Relaxed structures from a DFT study of these cases:
- a 2-atom Ti cluster on Ti(0001)
- a single Ti adatom on Ti(0001)
- a 3-atom Ti cluster on Ti(0001)
- a 4-atom Ti cluster on Ti(0001)
- a 5-atom Ti cluster on Ti(0001)
- a 6-atom Ti cluster on Ti(0001)

They can include metastable forms and reference structures, such as a clean host or a free molecule. Learned potentials proposed many of the starting structures, and made any amorphous part.

A slab (Ti69, net moment 13.1 μB), relaxed in RPBE with the first 32 atoms held:
69
Lattice="11.8676 0 0 5.9338 10.2777 0 0 0 25.7376" pbc="T T F"
Ti 0 0 2.027
Ti 2.967 0 2.027
Ti 5.934 0 2.027
Ti 8.9 0 2.027
Ti 1.483 2.569 2.027
Ti 4.451 2.569 2.027
Ti 7.418 2.569 2.027
Ti 10.384 2.569 2.027
Ti 2.967 5.139 2.027
Ti 5.934 5.139 2.027
Ti 8.9 5.139 2.027
Ti 11.867 5.139 2.027
Ti 4.451 7.708 2.027
Ti 7.418 7.708 2.027
Ti 10.384 7.708 2.027
Ti 13.351 7.708 2.027
Ti 2.967 1.713 4.37
Ti 5.934 1.713 4.37
Ti 8.9 1.713 4.37
Ti 11.867 1.713 4.37
Ti 4.451 4.282 4.37
Ti 7.418 4.282 4.37
Ti 10.384 4.282 4.37
Ti 13.351 4.282 4.37
Ti 5.934 6.852 4.37
Ti 8.9 6.852 4.37
Ti 11.867 6.852 4.37
Ti 14.835 6.852 4.37
Ti 7.418 9.421 4.37
Ti 10.384 9.421 4.37
Ti 13.351 9.421 4.37
Ti 16.318 9.421 4.37
Ti 7.354 2.536 6.711
Ti 10.421 2.596 6.748
Ti 8.941 5.091 6.684
Ti 5.94 5.197 6.725
Ti 7.359 7.708 6.665
Ti 11.775 0.039 6.846
Ti 11.86 5.129 6.805
Ti 10.409 7.762 6.782
Ti 14.835 10.185 6.826
Ti 8.95 10.261 6.817
Ti 5.917 0.038 6.944
Ti 1.48 2.527 6.894
Ti 4.501 2.586 6.891
Ti 2.972 5.14 6.857
Ti 13.347 7.692 6.857
Ti 16.322 7.729 6.85
Ti 8.893 1.758 8.854
Ti 7.502 4.227 8.926
Ti 8.82 6.876 8.903
Ti 7.411 9.382 8.891
Ti 4.527 4.351 9.039
Ti 11.779 6.815 9.025
Ti 3.004 1.67 9.062
Ti 11.783 1.746 9.126
Ti 10.331 4.262 9.065
Ti 13.34 4.292 9.067
Ti 14.839 6.845 9.078
Ti 5.979 6.918 9.062
Ti 13.344 9.416 9.091
Ti 6.05 1.803 9.189
Ti 10.307 9.342 9.177
Ti 16.331 9.417 9.154
Ti 8.587 3.228 11.198
Ti 6.677 5.344 11.176
Ti 9.62 5.745 11.18
Ti 7.735 7.841 11.212
Ti 8.155 5.548 13.128

A slab (Ti70, net moment 10.5 μB), relaxed in PBEsol with the first 32 atoms held:
70
Lattice="11.6044 0 0 5.8022 10.0497 0 0 0 25.1666" pbc="T T F"
Ti 0 0 1.982
Ti 2.901 0 1.982
Ti 5.802 0 1.982
Ti 8.703 0 1.982
Ti 1.45 2.512 1.982
Ti 4.352 2.512 1.982
Ti 7.253 2.512 1.982
Ti 10.154 2.512 1.982
Ti 2.901 5.025 1.982
Ti 5.802 5.025 1.982
Ti 8.703 5.025 1.982
Ti 11.604 5.025 1.982
Ti 4.352 7.537 1.982
Ti 7.253 7.537 1.982
Ti 10.154 7.537 1.982
Ti 13.055 7.537 1.982
Ti 2.901 1.675 4.273
Ti 5.802 1.675 4.273
Ti 8.703 1.675 4.273
Ti 11.604 1.675 4.273
Ti 4.352 4.187 4.273
Ti 7.253 4.187 4.273
Ti 10.154 4.187 4.273
Ti 13.055 4.187 4.273
Ti 5.802 6.7 4.273
Ti 8.703 6.7 4.273
Ti 11.604 6.7 4.273
Ti 14.506 6.7 4.273
Ti 7.253 9.212 4.273
Ti 10.154 9.212 4.273
Ti 13.055 9.212 4.273
Ti 15.956 9.212 4.273
Ti 13.007 2.55 6.532
Ti 2.927 5.037 6.525
Ti 11.601 4.997 6.526
Ti 4.344 7.476 6.531
Ti 10.208 7.562 6.531
Ti 13.032 7.553 6.525
Ti 8.654 0.043 6.588
Ti 4.413 2.534 6.587
Ti 8.692 4.963 6.588
Ti 0.166 0.12 6.679
Ti 7.067 7.622 6.679
Ti 8.725 9.848 6.678
Ti 5.74 0.031 6.758
Ti 10.158 2.442 6.758
Ti 7.254 2.514 6.793
Ti 5.863 5.065 6.756
Ti 2.906 1.597 8.58
Ti 8.634 6.736 8.582
Ti 16.023 9.255 8.58
Ti 13.156 4.178 8.789
Ti 11.542 6.623 8.787
Ti 14.466 6.792 8.79
Ti 4.272 4.143 8.864
Ti 10.156 4.28 8.866
Ti 13.136 9.165 8.867
Ti 8.732 1.558 8.967
Ti 5.689 1.71 8.968
Ti 11.756 1.803 8.989
Ti 7.339 4.269 8.967
Ti 5.618 6.766 8.989
Ti 10.189 9.02 8.989
Ti 7.254 9.214 9.051
Ti 2.581 2.703 10.717
Ti 9.755 6.464 10.72
Ti 15.229 8.42 10.719
Ti 11.881 4.811 10.956
Ti 14.562 5.37 10.958
Ti 12.735 7.407 10.956

A slab (Ti70, net moment 10.7 μB), relaxed in PBEsol with the first 32 atoms held:
70
Lattice="11.6044 0 0 5.8022 10.0497 0 0 0 25.1666" pbc="T T F"
Ti 0 0 1.982
Ti 2.901 0 1.982
Ti 5.802 0 1.982
Ti 8.703 0 1.982
Ti 1.45 2.512 1.982
Ti 4.352 2.512 1.982
Ti 7.253 2.512 1.982
Ti 10.154 2.512 1.982
Ti 2.901 5.025 1.982
Ti 5.802 5.025 1.982
Ti 8.703 5.025 1.982
Ti 11.604 5.025 1.982
Ti 4.352 7.537 1.982
Ti 7.253 7.537 1.982
Ti 10.154 7.537 1.982
Ti 13.055 7.537 1.982
Ti 2.901 1.675 4.273
Ti 5.802 1.675 4.273
Ti 8.703 1.675 4.273
Ti 11.604 1.675 4.273
Ti 4.352 4.187 4.273
Ti 7.253 4.187 4.273
Ti 10.154 4.187 4.273
Ti 13.055 4.187 4.273
Ti 5.802 6.7 4.273
Ti 8.703 6.7 4.273
Ti 11.604 6.7 4.273
Ti 14.506 6.7 4.273
Ti 7.253 9.212 4.273
Ti 10.154 9.212 4.273
Ti 13.055 9.212 4.273
Ti 15.956 9.212 4.273
Ti 10.135 2.51 6.509
Ti 10.17 7.6 6.547
Ti 13.096 7.573 6.542
Ti 4.378 2.443 6.576
Ti 1.47 2.533 6.557
Ti 8.691 4.962 6.562
Ti 11.582 5.012 6.563
Ti 14.415 5.016 6.556
Ti 5.808 10.017 6.638
Ti 2.889 0.001 6.725
Ti 7.178 2.567 6.738
Ti 5.929 5.115 6.668
Ti 4.372 7.468 6.721
Ti 7.192 7.617 6.686
Ti 14.533 10.003 6.705
Ti 11.642 10.043 6.818
Ti 4.36 4.228 8.575
Ti 11.571 1.634 8.735
Ti 8.771 6.658 8.654
Ti 11.63 6.767 8.717
Ti 8.726 1.709 8.76
Ti 2.848 1.856 8.843
Ti 10.111 4.196 8.769
Ti 14.483 6.588 8.828
Ti 5.715 1.773 8.938
Ti 13.119 9.101 8.925
Ti 15.987 9.213 8.945
Ti 7.255 9.296 8.945
Ti 7.38 4.238 9.013
Ti 12.884 4.249 9.031
Ti 5.82 6.684 8.97
Ti 10.119 9.114 8.954
Ti 3.131 4.255 10.823
Ti 10.137 6.089 10.775
Ti 1.288 2.152 10.929
Ti 10.262 2.602 10.864
Ti 13.026 6.633 10.918
Ti 12.058 4.442 11.646

A slab (Ti70, net moment 16.1 μB), relaxed in r2SCAN+rVV10 with the first 32 atoms held:
70
Lattice="11.712 0 0 5.856 10.1429 0 0 0 25.4" pbc="T T F"
Ti 0 0 2
Ti 2.928 0 2
Ti 5.856 0 2
Ti 8.784 0 2
Ti 1.464 2.535 2
Ti 4.392 2.535 2
Ti 7.32 2.535 2
Ti 10.248 2.535 2
Ti 2.928 5.072 2
Ti 5.856 5.072 2
Ti 8.784 5.072 2
Ti 11.712 5.072 2
Ti 4.392 7.607 2
Ti 7.32 7.607 2
Ti 10.248 7.607 2
Ti 13.176 7.607 2
Ti 2.928 1.691 4.313
Ti 5.856 1.691 4.313
Ti 8.784 1.691 4.313
Ti 11.712 1.691 4.313
Ti 4.392 4.226 4.313
Ti 7.32 4.226 4.313
Ti 10.248 4.226 4.313
Ti 13.176 4.226 4.313
Ti 5.856 6.762 4.313
Ti 8.784 6.762 4.313
Ti 11.712 6.762 4.313
Ti 14.64 6.762 4.313
Ti 7.32 9.297 4.313
Ti 10.248 9.297 4.313
Ti 13.176 9.297 4.313
Ti 16.104 9.297 4.313
Ti 8.724 0.042 6.662
Ti 4.458 2.567 6.662
Ti 13.104 2.599 6.659
Ti 8.778 4.998 6.661
Ti 11.72 5.076 6.651
Ti 14.632 5.076 6.652
Ti 4.373 7.514 6.658
Ti 10.338 7.637 6.658
Ti 13.176 7.598 6.652
Ti 5.776 0.034 6.84
Ti 0.158 0.116 6.757
Ti 10.258 2.448 6.84
Ti 5.926 5.124 6.84
Ti 7.14 7.685 6.757
Ti 8.806 9.948 6.758
Ti 7.32 2.536 6.894
Ti 2.927 1.649 8.648
Ti 8.748 6.784 8.647
Ti 16.141 9.318 8.647
Ti 4.322 4.221 8.952
Ti 13.26 4.211 9.005
Ti 10.278 4.289 8.95
Ti 11.656 6.696 9.005
Ti 14.612 6.843 9.004
Ti 13.215 9.239 8.951
Ti 8.829 1.562 9.103
Ti 5.722 1.715 9.103
Ti 7.409 4.33 9.103
Ti 11.837 1.785 9.162
Ti 5.713 6.824 9.162
Ti 10.267 9.142 9.162
Ti 7.32 9.298 9.152
Ti 2.804 2.623 10.835
Ti 9.652 6.402 10.833
Ti 15.358 8.725 10.834
Ti 11.985 4.773 11.174
Ti 14.756 5.459 11.174
Ti 12.779 7.516 11.174

A slab (Ti70, net moment 14.6 μB), relaxed in RPBE with the first 32 atoms held:
70
Lattice="11.8676 0 0 5.9338 10.2777 0 0 0 25.7376" pbc="T T F"
Ti 0 0 2.027
Ti 2.967 0 2.027
Ti 5.934 0 2.027
Ti 8.9 0 2.027
Ti 1.483 2.569 2.027
Ti 4.451 2.569 2.027
Ti 7.418 2.569 2.027
Ti 10.384 2.569 2.027
Ti 2.967 5.139 2.027
Ti 5.934 5.139 2.027
Ti 8.9 5.139 2.027
Ti 11.867 5.139 2.027
Ti 4.451 7.708 2.027
Ti 7.418 7.708 2.027
Ti 10.384 7.708 2.027
Ti 13.351 7.708 2.027
Ti 2.967 1.713 4.37
Ti 5.934 1.713 4.37
Ti 8.9 1.713 4.37
Ti 11.867 1.713 4.37
Ti 4.451 4.282 4.37
Ti 7.418 4.282 4.37
Ti 10.384 4.282 4.37
Ti 13.351 4.282 4.37
Ti 5.934 6.852 4.37
Ti 8.9 6.852 4.37
Ti 11.867 6.852 4.37
Ti 14.835 6.852 4.37
Ti 7.418 9.421 4.37
Ti 10.384 9.421 4.37
Ti 13.351 9.421 4.37
Ti 16.318 9.421 4.37
Ti 8.841 0.039 6.748
Ti 4.514 2.601 6.747
Ti 13.294 2.616 6.697
Ti 2.987 5.148 6.695
Ti 8.897 5.068 6.747
Ti 11.865 5.117 6.695
Ti 4.438 7.636 6.697
Ti 10.452 7.735 6.697
Ti 13.333 7.721 6.695
Ti 0.168 0.121 6.837
Ti 7.228 7.794 6.837
Ti 8.921 10.072 6.836
Ti 5.87 0.032 6.927
Ti 10.387 2.498 6.926
Ti 5.994 5.178 6.926
Ti 7.417 2.57 6.964
Ti 2.962 1.66 8.76
Ti 8.856 6.882 8.76
Ti 16.365 9.444 8.762
Ti 13.456 4.269 9.039
Ti 11.802 6.769 9.038
Ti 14.792 6.949 9.04
Ti 4.36 4.249 9.09
Ti 10.401 4.377 9.091
Ti 13.424 9.359 9.092
Ti 8.93 1.583 9.167
Ti 5.806 1.753 9.166
Ti 12.025 1.836 9.189
Ti 7.515 4.374 9.167
Ti 5.747 6.927 9.187
Ti 10.41 9.224 9.188
Ti 7.417 9.422 9.234
Ti 2.663 2.739 10.987
Ti 9.943 6.602 10.987
Ti 15.579 8.643 10.988
Ti 12.144 4.934 11.254
Ti 14.876 5.478 11.255
Ti 13.037 7.572 11.256

A slab (Ti70, net moment 13.7 μB), relaxed in r2SCAN+rVV10 with the first 32 atoms held:
70
Lattice="11.712 0 0 5.856 10.1429 0 0 0 25.4" pbc="T T F"
Ti 0 0 2
Ti 2.928 0 2
Ti 5.856 0 2
Ti 8.784 0 2
Ti 1.464 2.535 2
Ti 4.392 2.535 2
Ti 7.32 2.535 2
Ti 10.248 2.535 2
Ti 2.928 5.072 2
Ti 5.856 5.072 2
Ti 8.784 5.072 2
Ti 11.712 5.072 2
Ti 4.392 7.607 2
Ti 7.32 7.607 2
Ti 10.248 7.607 2
Ti 13.176 7.607 2
Ti 2.928 1.691 4.313
Ti 5.856 1.691 4.313
Ti 8.784 1.691 4.313
Ti 11.712 1.691 4.313
Ti 4.392 4.226 4.313
Ti 7.32 4.226 4.313
Ti 10.248 4.226 4.313
Ti 13.176 4.226 4.313
Ti 5.856 6.762 4.313
Ti 8.784 6.762 4.313
Ti 11.712 6.762 4.313
Ti 14.64 6.762 4.313
Ti 7.32 9.297 4.313
Ti 10.248 9.297 4.313
Ti 13.176 9.297 4.313
Ti 16.104 9.297 4.313
Ti 1.476 2.499 6.622
Ti 10.302 2.571 6.633
Ti 8.79 4.962 6.641
Ti 2.965 5.079 6.621
Ti 11.702 5.078 6.641
Ti 13.169 7.548 6.64
Ti 10.346 7.655 6.643
Ti 7.198 7.68 6.723
Ti 14.686 10.111 6.744
Ti 5.8 0.045 6.801
Ti 11.689 0.016 6.838
Ti 4.393 2.535 6.793
Ti 7.252 2.567 6.793
Ti 5.941 5.142 6.832
Ti 16.083 7.62 6.84
Ti 8.767 10.038 6.83
Ti 8.765 6.772 8.617
Ti 8.832 1.74 8.822
Ti 13.16 9.24 8.84
Ti 2.892 1.663 8.925
Ti 13.275 4.173 8.898
Ti 4.397 4.276 8.922
Ti 11.69 1.772 8.99
Ti 10.254 4.3 9.022
Ti 11.649 6.716 9.027
Ti 14.565 6.747 8.998
Ti 5.896 1.679 9.083
Ti 7.462 4.285 9.116
Ti 5.838 6.773 9.128
Ti 10.266 9.145 9.114
Ti 7.303 9.316 9.126
Ti 16.076 9.323 9.16
Ti 9.523 6.323 10.848
Ti 13.101 2.501 11.099
Ti 9.934 2.722 11.056
Ti 14.623 5.158 11.096
Ti 12.837 7.749 11.072
Ti 11.886 4.952 11.195

A slab (Ti70, net moment 16.5 μB), relaxed in RPBE with the first 32 atoms held:
70
Lattice="11.8676 0 0 5.9338 10.2777 0 0 0 25.7376" pbc="T T F"
Ti 0 0 2.027
Ti 2.967 0 2.027
Ti 5.934 0 2.027
Ti 8.9 0 2.027
Ti 1.483 2.569 2.027
Ti 4.451 2.569 2.027
Ti 7.418 2.569 2.027
Ti 10.384 2.569 2.027
Ti 2.967 5.139 2.027
Ti 5.934 5.139 2.027
Ti 8.9 5.139 2.027
Ti 11.867 5.139 2.027
Ti 4.451 7.708 2.027
Ti 7.418 7.708 2.027
Ti 10.384 7.708 2.027
Ti 13.351 7.708 2.027
Ti 2.967 1.713 4.37
Ti 5.934 1.713 4.37
Ti 8.9 1.713 4.37
Ti 11.867 1.713 4.37
Ti 4.451 4.282 4.37
Ti 7.418 4.282 4.37
Ti 10.384 4.282 4.37
Ti 13.351 4.282 4.37
Ti 5.934 6.852 4.37
Ti 8.9 6.852 4.37
Ti 11.867 6.852 4.37
Ti 14.835 6.852 4.37
Ti 7.418 9.421 4.37
Ti 10.384 9.421 4.37
Ti 13.351 9.421 4.37
Ti 16.318 9.421 4.37
Ti 1.513 2.596 6.712
Ti 10.377 2.588 6.682
Ti 8.897 5.08 6.735
Ti 11.848 5.123 6.729
Ti 14.757 5.143 6.713
Ti 13.388 7.737 6.704
Ti 10.402 7.766 6.704
Ti 4.476 2.509 6.753
Ti 6.041 5.222 6.83
Ti 5.936 10.256 6.815
Ti 7.35 2.616 6.88
Ti 4.457 7.665 6.88
Ti 7.349 7.781 6.854
Ti 14.859 10.242 6.86
Ti 8.887 10.265 6.888
Ti 11.887 10.269 6.964
Ti 4.429 4.321 8.811
Ti 8.97 6.814 8.858
Ti 11.881 6.896 8.925
Ti 11.855 1.697 8.961
Ti 8.936 1.76 8.954
Ti 2.909 1.864 9.035
Ti 10.346 4.326 9.031
Ti 5.872 1.794 9.123
Ti 14.808 6.747 9.05
Ti 13.406 9.312 9.11
Ti 16.336 9.441 9.15
Ti 7.533 4.328 9.18
Ti 13.219 4.33 9.222
Ti 5.921 6.838 9.155
Ti 10.353 9.305 9.151
Ti 7.413 9.506 9.155
Ti 10.477 2.608 11.134
Ti 3.145 4.462 11.144
Ti 10.363 6.338 11.057
Ti 1.339 2.224 11.205
Ti 13.297 6.84 11.19
Ti 12.301 4.567 11.892
